Relaxed structures from a DFT study of bis(N,N'-diisopropylacetamidinato)cobalt adsorbed on α-cristobalite SiO2(101) with 4.9 single silanols per nm²

They can include metastable forms and reference structures, such as a clean host or a free molecule. Learned potentials proposed many of the starting structures, and made any amorphous part.

A slab (C16CoH50N4O64Si32, net moment 3 μB), relaxed in r2SCAN+rVV10 with the first 40 atoms held:
167
Lattice="12.8567 0 0 -2.0524 12.6918 0 0 0 32" pbc="T T F"
H 7.08 2.814 5
H 3.353 5.987 5
H -0.375 9.16 5
H 8.755 12.333 5
H 1.73 0.184 5.474
H 10.859 3.357 5.474
H 7.132 6.53 5.474
H 3.405 9.703 5.474
O 5.86 1.102 6.332
O 2.133 4.275 6.332
O 11.262 7.448 6.332
O 7.535 10.621 6.332
Si 6.589 2.542 6.355
Si 2.862 5.715 6.355
Si -0.866 8.888 6.355
Si 8.264 12.061 6.355
Si 2.254 0.294 6.843
O 9.267 0.518 6.773
Si 11.383 3.467 6.843
O 5.539 3.691 6.773
Si 7.656 6.64 6.843
O 1.812 6.864 6.773
Si 3.929 9.813 6.843
O 10.941 10.037 6.773
O 0 2.816 6.898
O 9.129 5.989 6.898
O 5.402 9.162 6.898
O 1.675 12.335 6.898
Si 5.232 0.017 7.345
O 2.383 1.84 7.29
Si 1.505 3.19 7.345
O 11.512 5.013 7.29
Si 10.634 6.363 7.345
O 7.785 8.186 7.29
Si 6.907 9.536 7.345
O 4.058 11.358 7.29
O 7.806 2.577 7.414
O 4.078 5.75 7.414
O 0.351 8.923 7.414
O 9.48 12.096 7.414
Si 5.376 4.893 7.846
Si 1.653 8.066 7.847
Si 9.104 1.719 7.853
O 10.409 2.671 7.866
O 6.681 5.845 7.865
O 2.953 9.023 7.863
Si 10.778 11.238 7.858
O -0.774 12.191 7.864
O 5.242 0.641 8.832
O 1.522 3.813 8.833
O 10.672 6.997 8.827
O 6.944 10.183 8.821
O 5.154 4.32 9.338
O 1.482 7.472 9.338
O 8.89 1.164 9.356
O 10.581 10.68 9.364
O 9.262 5.276 10.213
O 5.512 8.486 10.21
Si 4.602 0.403 10.292
O 0.122 2.117 10.28
Si 0.889 3.545 10.29
Si 10.03 6.703 10.273
Si 6.287 9.909 10.262
O 1.767 11.677 10.3
O 3.595 1.615 10.637
O -0.161 4.718 10.648
O 8.987 7.885 10.631
O 5.261 11.099 10.621
Si 5.691 4.512 10.85
Si 9.401 1.32 10.884
Si 1.971 7.678 10.866
Si 11.067 10.837 10.904
O 10.875 0.694 11.048
O 7.159 3.866 10.999
O 3.45 7.075 11.116
O -0.314 10.218 11.099
O 5.838 6.073 11.245
O 9.527 2.875 11.33
Si 8.686 4.254 11.333
Si 4.999 7.448 11.349
O 2.074 9.24 11.254
O 5.787 0.417 11.392
Si 12.405 1.084 11.395
O 2.062 3.581 11.402
O 11.189 6.712 11.397
O 7.451 9.903 11.385
Si 1.222 10.607 11.394
O -1.688 12.386 11.354
O 8.373 0.521 11.844
Si 3.401 2.749 11.783
O 4.665 3.755 11.838
Si -0.334 5.866 11.782
O 0.936 6.874 11.806
Si 8.758 9.026 11.757
O 10.036 10.011 11.841
Si 5.038 12.23 11.761
O 8.793 4.997 12.78
O 5.227 8.137 12.814
O -0.235 1.711 12.88
O 1.355 11.214 12.894
H -0.413 2.646 13.037
H 6.142 8.126 13.132
O -0.525 5.148 13.215
O 8.388 8.318 13.18
H 2.24 11.45 13.197
O 4.701 11.517 13.185
O 3.275 2.105 13.261
H 8.736 7.431 13.329
H 4.998 10.608 13.299
H 2.487 1.587 13.45
H 9.498 4.713 13.373
H 3.089 5.561 13.529
H -0.99 8.012 13.653
H 1.468 8.125 13.935
H -0.145 5.651 13.998
H -0.512 9.591 14.275
H 3.294 7.102 14.351
C 3.125 6.04 14.514
C -0.549 8.526 14.509
C 0.845 8.003 14.829
H 10.696 3.888 14.857
H 9.019 3.303 15.084
H 3.975 5.623 15.051
H 9.857 6.313 15.124
C 1.836 5.774 15.223
N 0.751 6.585 15.177
H 1.113 2.158 15.286
H 3.189 3.532 15.281
H 8.191 5.725 15.357
H -1.207 8.381 15.371
C 9.943 3.587 15.595
H 1.547 9.862 15.694
N 1.57 4.692 15.925
C 9.131 5.957 15.863
C 1.463 8.808 15.969
H 10.335 2.708 16.108
C 2.499 3.595 16.128
C 1.706 2.296 16.192
H 2.457 8.436 16.229
H 2.371 1.438 16.313
C 9.709 4.731 16.575
H 8.957 6.776 16.564
Co -0.012 5.554 16.754
H 0.831 8.73 16.857
H 1.014 2.322 17.039
N 10.968 5.068 17.197
H 8.987 4.393 17.332
C 3.296 3.813 17.413
H 3.874 4.738 17.366
H 3.983 2.984 17.592
H 2.611 3.887 18.263
C 11.096 5.546 18.431
N -0.518 5.964 18.65
H 9.119 6.14 19.001
H 1.08 8.059 19.133
H 2.006 6.556 19.179
C 9.971 5.602 19.422
H 9.628 4.593 19.659
C 1.278 7.164 19.722
C 0.001 6.364 19.94
H 0.999 4.492 20.333
H 10.269 6.092 20.345
H -0.721 7.014 20.456
H 1.719 7.464 20.674
C 0.271 5.144 20.822
H -0.639 4.566 20.987
H 0.671 5.442 21.795

A slab (C16CoH50N4O64Si32, net moment 3 μB), relaxed in r2SCAN+rVV10 with the first 40 atoms held:
167
Lattice="12.8567 0 0 -2.0524 12.6918 0 0 0 32" pbc="T T F"
H 7.08 2.814 5
H 3.353 5.987 5
H -0.375 9.16 5
H 8.755 12.333 5
H 1.73 0.184 5.474
H 10.859 3.357 5.474
H 7.132 6.53 5.474
H 3.405 9.703 5.474
O 5.86 1.102 6.332
O 2.133 4.275 6.332
O 11.262 7.448 6.332
O 7.535 10.621 6.332
Si 6.589 2.542 6.355
Si 2.862 5.715 6.355
Si -0.866 8.888 6.355
Si 8.264 12.061 6.355
Si 2.254 0.294 6.843
O 9.267 0.518 6.773
Si 11.383 3.467 6.843
O 5.539 3.691 6.773
Si 7.656 6.64 6.843
O 1.812 6.864 6.773
Si 3.929 9.813 6.843
O 10.941 10.037 6.773
O 0 2.816 6.898
O 9.129 5.989 6.898
O 5.402 9.162 6.898
O 1.675 12.335 6.898
Si 5.232 0.017 7.345
O 2.383 1.84 7.29
Si 1.505 3.19 7.345
O 11.512 5.013 7.29
Si 10.634 6.363 7.345
O 7.785 8.186 7.29
Si 6.907 9.536 7.345
O 4.058 11.358 7.29
O 7.806 2.577 7.414
O 4.078 5.75 7.414
O 0.351 8.923 7.414
O 9.48 12.096 7.414
Si 9.104 1.717 7.854
O 10.407 2.673 7.865
Si 5.376 4.893 7.851
O 6.681 5.845 7.865
Si 1.651 8.066 7.851
O 2.953 9.021 7.863
Si 10.782 11.24 7.853
O -0.774 12.196 7.863
O 5.254 0.676 8.813
O 1.529 3.831 8.824
O 10.651 6.975 8.838
O 6.916 10.17 8.83
O 5.165 4.323 9.347
O 1.456 7.492 9.347
O 8.911 1.138 9.352
O 10.609 10.678 9.357
Si 4.583 0.409 10.247
O 0.039 2.174 10.213
O 1.786 11.664 10.217
Si 0.837 3.583 10.254
O 9.166 5.369 10.31
Si 9.982 6.771 10.29
O 5.487 8.504 10.268
Si 6.272 9.921 10.287
O 3.531 1.588 10.585
O -0.174 4.791 10.592
O 9.002 8.014 10.591
O 5.252 11.131 10.632
Si 9.377 1.356 10.889
Si 5.634 4.512 10.884
Si 1.944 7.689 10.879
Si 11.088 10.899 10.89
O 10.849 0.748 11.144
O 7.096 3.872 11.111
O 3.41 7.062 11.107
O -0.294 10.298 11.142
O 9.487 2.924 11.252
O 5.754 6.062 11.31
O 2.066 9.252 11.268
O -1.662 12.47 11.263
O 5.748 0.461 11.366
Si 12.393 1.142 11.364
O 1.986 3.574 11.396
Si 8.629 4.287 11.394
O 11.145 6.759 11.417
Si 4.953 7.469 11.401
O 7.443 9.949 11.4
Si 1.259 10.644 11.371
Si 3.309 2.709 11.732
Si 5 12.276 11.748
O 8.333 0.57 11.847
O 4.573 3.713 11.816
Si -0.379 5.905 11.754
O 0.884 6.912 11.822
Si 8.784 9.116 11.766
O 10.044 10.126 11.842
O -0.246 1.854 12.82
O 5.23 8.2 12.813
O 1.508 11.35 12.822
O 8.734 4.888 12.9
H 2.426 11.328 13.134
H 0.657 1.819 13.164
O 2.999 1.985 13.161
H -0.48 4.224 13.223
O -0.626 5.177 13.187
H 9.576 5.262 13.184
O 8.66 8.399 13.209
O 4.576 11.603 13.172
H 3.308 1.077 13.264
H 7.799 8.052 13.468
H 5.057 10.817 13.454
H 5.064 7.7 13.68
H 3.348 5.823 13.773
H 2.83 8.26 13.861
H 4.915 4.253 14.205
H 6.683 4.338 14.182
H 6.6 10.065 14.205
H 7.525 11.584 14.212
H 1.456 7.304 14.434
C 2.488 7.583 14.647
C 3.372 6.346 14.744
C 5.792 4.515 14.788
C 7.212 10.732 14.819
N 4.739 6.803 15.025
H 8.099 10.157 15.094
C 5.772 5.948 15.216
H 9.339 7.221 15.223
H 8.202 5.039 15.549
H 1.791 5.152 15.606
H 2.519 8.127 15.595
H 5.853 3.85 15.653
C 2.832 5.406 15.819
N 6.781 6.554 15.814
H 5.683 11.89 15.78
H 3.398 4.478 15.885
C 6.468 11.174 16.07
C 7.987 5.861 16.242
C 9.158 6.833 16.225
Co 5.601 8.038 16.422
H 9.986 0.016 16.502
H 10.067 6.347 16.582
N 5.871 9.994 16.668
H 2.873 5.901 16.792
H 8.941 7.683 16.88
C 7.449 11.874 17.013
H 8.221 11.166 17.325
C 7.779 5.289 17.644
H 6.941 4.589 17.671
C 5.061 9.998 17.723
H 4.646 12.103 17.776
H 6.962 12.263 17.907
H 8.675 4.767 17.988
H 2.205 7.671 17.985
N 4.727 8.757 18.071
H 7.561 6.101 18.343
H 2.084 9.401 18.293
C 4.563 11.23 18.42
C 2.371 8.445 18.735
H 3.525 11.111 18.725
H 4.154 6.326 18.956
C 3.837 8.445 19.171
H 5.151 11.417 19.322
H 1.711 8.247 19.583
C 4.229 7.087 19.738
H 3.962 9.195 19.966
H 5.259 7.1 20.096
H 3.574 6.799 20.561

A slab (C16CoH50N4O64Si32, net moment 3 μB), relaxed in r2SCAN+rVV10 with the first 40 atoms held:
167
Lattice="12.8567 0 0 -2.0524 12.6918 0 0 0 32" pbc="T T F"
H 7.08 2.814 5
H 3.353 5.987 5
H -0.375 9.16 5
H 8.755 12.333 5
H 1.73 0.184 5.474
H 10.859 3.357 5.474
H 7.132 6.53 5.474
H 3.405 9.703 5.474
O 5.86 1.102 6.332
O 2.133 4.275 6.332
O 11.262 7.448 6.332
O 7.535 10.621 6.332
Si 6.589 2.542 6.355
Si 2.862 5.715 6.355
Si -0.866 8.888 6.355
Si 8.264 12.061 6.355
Si 2.254 0.294 6.843
O 9.267 0.518 6.773
Si 11.383 3.467 6.843
O 5.539 3.691 6.773
Si 7.656 6.64 6.843
O 1.812 6.864 6.773
Si 3.929 9.813 6.843
O 10.941 10.037 6.773
O 0 2.816 6.898
O 9.129 5.989 6.898
O 5.402 9.162 6.898
O 1.675 12.335 6.898
Si 5.232 0.017 7.345
O 2.383 1.84 7.29
Si 1.505 3.19 7.345
O 11.512 5.013 7.29
Si 10.634 6.363 7.345
O 7.785 8.186 7.29
Si 6.907 9.536 7.345
O 4.058 11.358 7.29
O 7.806 2.577 7.414
O 4.078 5.75 7.414
O 0.351 8.923 7.414
O 9.48 12.096 7.414
Si 9.107 1.72 7.852
O 10.408 2.677 7.864
Si 5.378 4.892 7.851
O 6.679 5.848 7.863
Si 1.648 8.062 7.851
O 2.952 9.017 7.865
Si 10.78 11.238 7.85
O -0.775 12.194 7.864
O 5.246 0.662 8.823
O 1.532 3.844 8.816
O 10.678 7.017 8.816
O 6.89 10.157 8.842
O 5.197 4.303 9.344
O 1.433 7.467 9.336
O 10.581 10.661 9.346
O 8.94 1.149 9.355
O 0.096 2.164 10.224
O 9.196 5.364 10.202
Si 9.991 6.775 10.246
O 1.776 11.676 10.248
Si 4.598 0.41 10.277
Si 0.865 3.59 10.255
O 5.459 8.545 10.342
Si 6.257 9.954 10.316
O 3.566 1.608 10.626
O -0.169 4.782 10.595
O 8.982 7.987 10.57
O 5.274 11.179 10.685
Si 9.418 1.383 10.884
Si 5.676 4.526 10.875
Si 1.932 7.664 10.864
Si 11.084 10.865 10.872
O 7.154 3.923 11.124
O 3.394 7.02 11.07
O -0.303 10.243 11.084
O 10.888 0.772 11.159
O 9.548 2.957 11.238
O 5.794 6.092 11.235
O 2.071 9.229 11.226
O -1.651 12.431 11.247
Si 8.697 4.324 11.345
O 5.761 0.451 11.392
Si 12.446 1.126 11.367
O 2.027 3.619 11.378
O 11.139 6.773 11.387
Si 4.916 7.441 11.402
O 7.451 9.955 11.414
Si 1.244 10.609 11.354
Si 3.347 2.758 11.748
Si -0.397 5.909 11.737
Si 8.774 9.086 11.745
O 4.631 3.737 11.826
O 0.878 6.897 11.829
O 10.038 10.093 11.837
Si 5.04 12.319 11.824
O 8.362 0.643 11.855
O -0.148 1.806 12.828
O 8.939 5.019 12.806
O 1.426 11.247 12.835
O 4.996 7.998 12.919
H 0.774 1.789 13.127
H 9.862 5.023 13.104
O 2.96 2.101 13.187
O -0.763 5.182 13.152
H 8.714 7.384 13.194
O 8.514 8.327 13.159
H 2.31 11.205 13.222
H -0.36 4.322 13.317
H 5.854 8.273 13.261
O 4.749 11.676 13.266
H 3.477 1.363 13.525
H 6.764 2.848 13.594
H 9.807 2.122 13.806
H 10.539 0.52 13.949
H 5.333 11.875 14.06
H 7.809 11.08 14.2
H 6.513 4.407 14.393
C 10.036 1.311 14.498
C 6.602 3.332 14.559
H 5.785 9.729 14.815
H 4.472 0.21 14.942
H 5.658 2.962 14.967
H 8.674 3.416 15.103
H 0.702 12.461 15.124
C 8.791 0.811 15.158
H 10.732 1.708 15.241
H 3.017 10.39 15.246
C 7.404 11.108 15.224
H 7.295 8.949 15.345
N 6.434 12.195 15.336
C 7.744 3.01 15.519
C 6.645 9.813 15.482
H 1.294 10.019 15.467
C 3.655 0.067 15.662
N 7.841 1.571 15.661
C 2.206 10.331 15.978
H 9.144 12.149 16.04
H 9.236 10.388 16.122
H 3.483 1.019 16.166
C 8.562 11.243 16.209
H 6.265 9.812 16.508
Co 7.133 0.066 16.738
H 2.481 9.564 16.705
C 2.035 11.689 16.659
H 7.39 4.714 16.809
C 7.512 3.633 16.891
H 8.168 11.273 17.228
N 3.283 12.113 17.249
H 6.606 3.215 17.339
H 1.256 11.601 17.43
H 8.347 3.423 17.561
C 3.67 11.878 18.497
N 4.919 12.296 18.684
H 9.49 0.338 19.065
H 2.553 10.213 19.239
H 6.89 10.528 19.243
C 2.797 11.236 19.534
H 1.855 11.779 19.622
H 8.419 1.516 19.83
C 8.829 0.508 19.919
C 5.66 12.165 19.92
H 5.427 10.008 20.081
C 6.225 10.753 20.079
H 3.278 11.209 20.509
H 9.423 0.448 20.833
H 5.004 12.377 20.777
H 6.791 10.655 21.009

A slab (C16CoH50N4O64Si32, net moment 3 μB), relaxed in r2SCAN+rVV10 with the first 40 atoms held:
167
Lattice="12.8567 0 0 -2.0524 12.6918 0 0 0 32" pbc="T T F"
H 7.08 2.814 5
H 3.353 5.987 5
H -0.375 9.16 5
H 8.755 12.333 5
H 1.73 0.184 5.474
H 10.859 3.357 5.474
H 7.132 6.53 5.474
H 3.405 9.703 5.474
O 5.86 1.102 6.332
O 2.133 4.275 6.332
O 11.262 7.448 6.332
O 7.535 10.621 6.332
Si 6.589 2.542 6.355
Si 2.862 5.715 6.355
Si -0.866 8.888 6.355
Si 8.264 12.061 6.355
Si 2.254 0.294 6.843
O 9.267 0.518 6.773
Si 11.383 3.467 6.843
O 5.539 3.691 6.773
Si 7.656 6.64 6.843
O 1.812 6.864 6.773
Si 3.929 9.813 6.843
O 10.941 10.037 6.773
O 0 2.816 6.898
O 9.129 5.989 6.898
O 5.402 9.162 6.898
O 1.675 12.335 6.898
Si 5.232 0.017 7.345
O 2.383 1.84 7.29
Si 1.505 3.19 7.345
O 11.512 5.013 7.29
Si 10.634 6.363 7.345
O 7.785 8.186 7.29
Si 6.907 9.536 7.345
O 4.058 11.358 7.29
O 7.806 2.577 7.414
O 4.078 5.75 7.414
O 0.351 8.923 7.414
O 9.48 12.096 7.414
Si 9.108 1.721 7.847
O 10.408 2.678 7.863
Si 5.378 4.89 7.853
O 6.679 5.847 7.864
Si 1.648 8.064 7.853
O 2.953 9.016 7.865
Si 10.78 11.238 7.854
O -0.775 12.194 7.863
O 5.257 0.646 8.828
O 1.528 3.834 8.822
O 10.657 7.02 8.817
O 6.901 10.166 8.832
O 8.937 1.15 9.346
O 5.197 4.296 9.346
O 1.424 7.494 9.347
O 10.594 10.674 9.357
O 0.076 2.17 10.246
O 9.174 5.378 10.214
Si 4.59 0.398 10.272
Si 0.859 3.588 10.262
Si 9.977 6.787 10.254
O 5.463 8.538 10.312
Si 6.247 9.956 10.293
O 1.75 11.674 10.257
O 3.565 1.611 10.584
O -0.166 4.79 10.593
O 8.972 7.998 10.6
O 5.244 11.177 10.625
Si 9.401 1.393 10.876
Si 5.663 4.521 10.882
Si 1.919 7.681 10.879
Si 11.069 10.881 10.894
O 3.383 7.039 11.065
O -0.318 10.267 11.139
O 10.862 0.773 11.163
O 9.534 2.965 11.232
O 7.141 3.926 11.152
O 5.768 6.088 11.234
O 2.049 9.241 11.276
O -1.671 12.447 11.275
O 5.734 0.428 11.41
Si 12.414 1.136 11.388
O 2.024 3.611 11.385
Si 8.686 4.333 11.356
O 11.135 6.778 11.384
Si 4.91 7.45 11.384
O 7.43 9.982 11.397
Si 1.233 10.628 11.39
Si 3.34 2.733 11.728
Si -0.404 5.911 11.739
O 8.32 0.659 11.818
O 4.619 3.721 11.834
O 0.87 6.9 11.838
Si 8.743 9.112 11.759
O 10.016 10.108 11.845
Si 5.034 12.295 11.785
O 8.931 5.018 12.819
O -0.207 1.826 12.851
O 4.993 8.025 12.89
O 1.45 11.307 12.857
O 2.978 2.006 13.143
H 9.853 5.022 13.117
O -0.771 5.176 13.149
H 0.707 1.795 13.169
H 5.831 8.362 13.222
O 8.429 8.39 13.18
O 4.851 11.579 13.211
H 3.355 1.132 13.302
H -0.42 4.288 13.286
H 8.686 7.467 13.28
H 2.311 11.165 13.274
H 7.453 2.55 13.48
H 7.592 11.699 13.581
H 5.256 12.046 14.001
H 9.444 1.425 14.07
H 9.095 12.304 14.288
C 7.218 2.707 14.535
C 8.037 12.119 14.483
H 6.326 3.326 14.601
H 3.699 9.842 14.69
C 9.39 0.712 14.904
H 8.056 3.256 14.966
H 3.011 8.247 14.995
H 4.556 2.358 15.107
N 7.989 0.416 15.203
C 7.04 1.381 15.199
H 7.959 11.375 15.281
H 3.487 0.108 15.35
H 6.041 9.052 15.374
C 3.261 9.202 15.46
H 5.36 7.424 15.582
N 5.952 0.965 15.819
H 2.349 9.67 15.834
H 11.122 1.577 15.88
C 4.748 1.753 16.002
C 10.086 1.324 16.117
C 5.558 8.373 16.083
C 3.577 0.798 16.193
H 2.639 1.345 16.298
H 9.579 2.229 16.46
C 4.266 9.016 16.591
Co 4.92 12.198 16.712
H 10.083 0.605 16.941
H 6.262 8.2 16.9
H 3.734 0.194 17.091
H 5.72 3.384 17.061
C 4.892 2.686 17.202
N 4.553 10.309 17.175
H 3.819 8.354 17.348
H 3.978 3.262 17.364
H 5.095 2.098 18.101
C 4.883 10.511 18.444
N 5.232 11.781 18.646
H 7.689 1.66 19.125
H 5.384 8.554 19.153
H 9.234 0.814 19.254
C 4.85 9.441 19.495
H 3.818 9.14 19.69
C 8.279 0.985 19.752
C 5.475 12.368 19.946
H 5.577 0.582 20.123
H 5.291 9.779 20.43
H 6.109 11.701 20.55
H 8.465 1.476 20.708
C 4.166 12.603 20.701
H 3.622 11.668 20.852
H 6.401 0.363 21.678

A slab (C16CoH50N4O64Si32, net moment 3 μB), relaxed in r2SCAN+rVV10 with the first 40 atoms held:
167
Lattice="12.8567 0 0 -2.0524 12.6918 0 0 0 32" pbc="T T F"
H 7.08 2.814 5
H 3.353 5.987 5
H -0.375 9.16 5
H 8.755 12.333 5
H 1.73 0.184 5.474
H 10.859 3.357 5.474
H 7.132 6.53 5.474
H 3.405 9.703 5.474
O 5.86 1.102 6.332
O 2.133 4.275 6.332
O 11.262 7.448 6.332
O 7.535 10.621 6.332
Si 6.589 2.542 6.355
Si 2.862 5.715 6.355
Si -0.866 8.888 6.355
Si 8.264 12.061 6.355
Si 2.254 0.294 6.843
O 9.267 0.518 6.773
Si 11.383 3.467 6.843
O 5.539 3.691 6.773
Si 7.656 6.64 6.843
O 1.812 6.864 6.773
Si 3.929 9.813 6.843
O 10.941 10.037 6.773
O 0 2.816 6.898
O 9.129 5.989 6.898
O 5.402 9.162 6.898
O 1.675 12.335 6.898
Si 5.232 0.017 7.345
O 2.383 1.84 7.29
Si 1.505 3.19 7.345
O 11.512 5.013 7.29
Si 10.634 6.363 7.345
O 7.785 8.186 7.29
Si 6.907 9.536 7.345
O 4.058 11.358 7.29
O 7.806 2.577 7.414
O 4.078 5.75 7.414
O 0.351 8.923 7.414
O 9.48 12.096 7.414
Si 1.648 8.064 7.849
Si 10.783 11.24 7.849
Si 9.106 1.719 7.854
O 10.408 2.674 7.864
Si 5.376 4.893 7.855
O 6.681 5.845 7.864
O 2.953 9.017 7.866
O -0.773 12.197 7.863
O 5.261 0.653 8.828
O 1.539 3.842 8.816
O 10.637 6.983 8.835
O 6.929 10.155 8.834
O 1.419 7.482 9.338
O 10.614 10.672 9.349
O 8.921 1.145 9.353
O 5.168 4.339 9.358
O 0.096 2.134 10.187
Si 0.856 3.564 10.242
O 1.812 11.633 10.242
Si 4.623 0.373 10.278
O 9.199 5.323 10.287
Si 9.986 6.739 10.291
O 5.487 8.485 10.277
Si 6.288 9.895 10.289
O 3.579 1.556 10.636
O -0.177 4.751 10.587
O 8.97 7.942 10.639
O 5.259 11.092 10.635
Si 9.404 1.351 10.886
Si 5.647 4.512 10.897
Si 1.933 7.641 10.863
Si -1.754 10.87 10.88
O 3.404 7.007 11.024
O 10.884 0.75 11.118
O 7.112 3.874 11.1
O -0.28 10.264 11.125
Si 12.43 1.123 11.349
O 9.503 2.91 11.283
O 5.764 6.061 11.342
O 2.078 9.2 11.273
O -1.649 12.434 11.281
O 5.787 0.389 11.399
O 2.012 3.572 11.371
Si 8.646 4.274 11.398
O 11.164 6.744 11.4
Si 4.921 7.438 11.383
O 7.451 9.908 11.409
Si 1.273 10.596 11.371
Si 3.327 2.711 11.742
Si -0.382 5.866 11.748
O 8.375 0.547 11.838
O 4.594 3.707 11.83
O 0.897 6.855 11.826
Si 8.793 9.079 11.789
O 10.064 10.071 11.813
Si 5.064 12.223 11.777
O -0.194 1.863 12.792
O 1.52 11.262 12.844
O 8.749 4.915 12.885
O 5.097 8.069 12.87
H 4.986 9.02 12.994
H 0.723 1.843 13.108
H 2.442 11.228 13.134
O 2.941 2.025 13.174
H -0.476 4.168 13.18
O -0.673 5.113 13.163
H 9.628 5.114 13.229
O 4.819 11.45 13.178
O 8.685 8.439 13.269
H 3.353 1.178 13.378
H 7.969 7.817 13.428
H 6.82 1.925 13.539
H 8.676 12.274 13.565
H 9.929 11.107 14.03
H 4.913 11.973 14.037
H 5.451 2.902 14.086
H 4.986 0.453 14.369
C 6.224 2.206 14.409
C 9.094 11.703 14.396
H 8.321 11.015 14.752
H 12.329 0.632 15.116
C 5.62 0.992 15.099
H 6.888 2.719 15.109
N 6.726 0.127 15.508
C 9.536 12.621 15.52
H 11.994 3.064 15.604
H 2.502 11.272 15.571
H 8.259 4.435 15.771
H 3.969 2.118 15.928
H 5.869 8.999 15.927
H 3.515 9.86 15.896
N 10.439 0.661 16.007
H 9.99 4.706 15.975
C 3.253 10.863 16.242
C 4.742 1.427 16.27
H -1.79 11.278 16.283
C 4.485 11.72 16.285
Co 8.52 0.489 16.427
C 9.038 4.648 16.506
H 7.426 9.577 16.525
C 10.503 1.87 16.55
C 11.759 2.689 16.604
C 10.187 11.815 16.646
H 4.253 0.582 16.756
C 6.448 9.198 16.831
H -0.254 2.078 16.925
H 8.839 5.627 16.948
H 5.354 1.936 17.017
N 9.314 2.246 17.019
H 9.475 11.081 17.032
N 5.549 11.462 17.004
H 2.811 10.756 17.235
H 11.663 3.54 17.273
H 6.594 8.252 17.358
H 10.49 12.457 17.476
H 6.923 3.333 17.635
C 9.062 3.559 17.582
C 5.75 10.22 17.729
H 4.779 9.809 18.038
C 7.741 3.523 18.334
H 9.853 3.808 18.308
H 7.532 10.951 18.689
H 7.549 4.475 18.831
C 6.573 10.512 18.975
H 7.742 2.729 19.082
H 6.765 9.598 19.538
H 6.058 11.222 19.623

A slab (H16O64Si32), relaxed in r2SCAN+rVV10 with the first 40 atoms held:
112
Lattice="12.8567 0 0 -2.0524 12.6918 0 0 0 25" pbc="T T F"
H 7.08 2.814 5
H 3.353 5.987 5
H -0.375 9.16 5
H 8.755 12.333 5
H 1.73 0.184 5.474
H 10.859 3.357 5.474
H 7.132 6.53 5.474
H 3.405 9.703 5.474
O 5.86 1.102 6.332
O 2.133 4.275 6.332
O 11.262 7.448 6.332
O 7.535 10.621 6.332
Si 6.589 2.542 6.355
Si 2.862 5.715 6.355
Si -0.866 8.888 6.355
Si 8.264 12.061 6.355
Si 2.254 0.294 6.843
O 9.267 0.518 6.773
Si 11.383 3.467 6.843
O 5.539 3.691 6.773
Si 7.656 6.64 6.843
O 1.812 6.864 6.773
Si 3.929 9.813 6.843
O 10.941 10.037 6.773
O 0 2.816 6.898
O 9.129 5.989 6.898
O 5.402 9.162 6.898
O 1.675 12.335 6.898
Si 5.232 0.017 7.345
O 2.383 1.84 7.29
Si 1.505 3.19 7.345
O 11.512 5.013 7.29
Si 10.634 6.363 7.345
O 7.785 8.186 7.29
Si 6.907 9.536 7.345
O 4.058 11.358 7.29
O 7.806 2.577 7.414
O 4.078 5.75 7.414
O 0.351 8.923 7.414
O 9.48 12.096 7.414
Si 5.375 4.893 7.845
Si 1.653 8.066 7.849
Si 9.102 1.719 7.852
O 10.408 2.672 7.866
O 6.682 5.843 7.865
O 2.953 9.022 7.863
Si 10.778 11.238 7.856
O -0.775 12.192 7.864
O 5.242 0.658 8.826
O 1.536 3.812 8.832
O 10.674 6.968 8.842
O 6.949 10.185 8.819
O 5.146 4.317 9.333
O 1.484 7.481 9.346
O 8.877 1.164 9.353
O 10.581 10.676 9.359
O 5.538 8.476 10.207
Si 4.598 0.415 10.284
O 0.083 2.16 10.277
Si 0.893 3.562 10.285
O 9.249 5.3 10.293
Si 10.042 6.713 10.301
Si 6.294 9.907 10.26
O 1.757 11.694 10.267
O 3.592 1.622 10.648
O -0.125 4.776 10.616
O 9.023 7.918 10.637
O 5.254 11.086 10.613
Si 5.682 4.504 10.845
Si 9.387 1.309 10.881
Si 1.994 7.709 10.867
Si 11.076 10.858 10.893
O 10.865 0.688 11.026
O 7.143 3.831 10.986
O 3.464 7.089 11.107
O -0.308 10.234 11.089
O 5.849 6.064 11.235
O 2.095 9.273 11.235
O 9.501 2.861 11.345
Si 5.016 7.443 11.348
O -1.675 12.416 11.311
O 5.785 0.412 11.383
Si 12.389 1.096 11.376
O 2.05 3.575 11.41
Si 8.657 4.239 11.358
O 11.202 6.713 11.431
O 7.457 9.918 11.383
Si 1.229 10.631 11.376
O 8.367 0.502 11.841
Si 3.394 2.753 11.799
O 4.653 3.766 11.84
Si -0.293 5.903 11.764
O 0.953 6.929 11.831
Si 8.774 9.059 11.759
O 10.043 10.055 11.846
Si 5.027 12.215 11.755
O 8.778 4.986 12.806
O 5.24 8.13 12.811
O -0.27 1.702 12.869
O 1.362 11.258 12.865
H 12.397 2.634 13.024
H 6.149 8.112 13.143
O -0.433 5.131 13.194
O 8.413 8.346 13.181
H 2.25 11.434 13.197
O 4.683 11.502 13.175
O 3.279 2.119 13.279
H 8.807 7.481 13.339
H 4.977 10.593 13.296
H 2.573 1.486 13.439
H 8.693 4.446 13.594
H 0.151 5.415 13.899
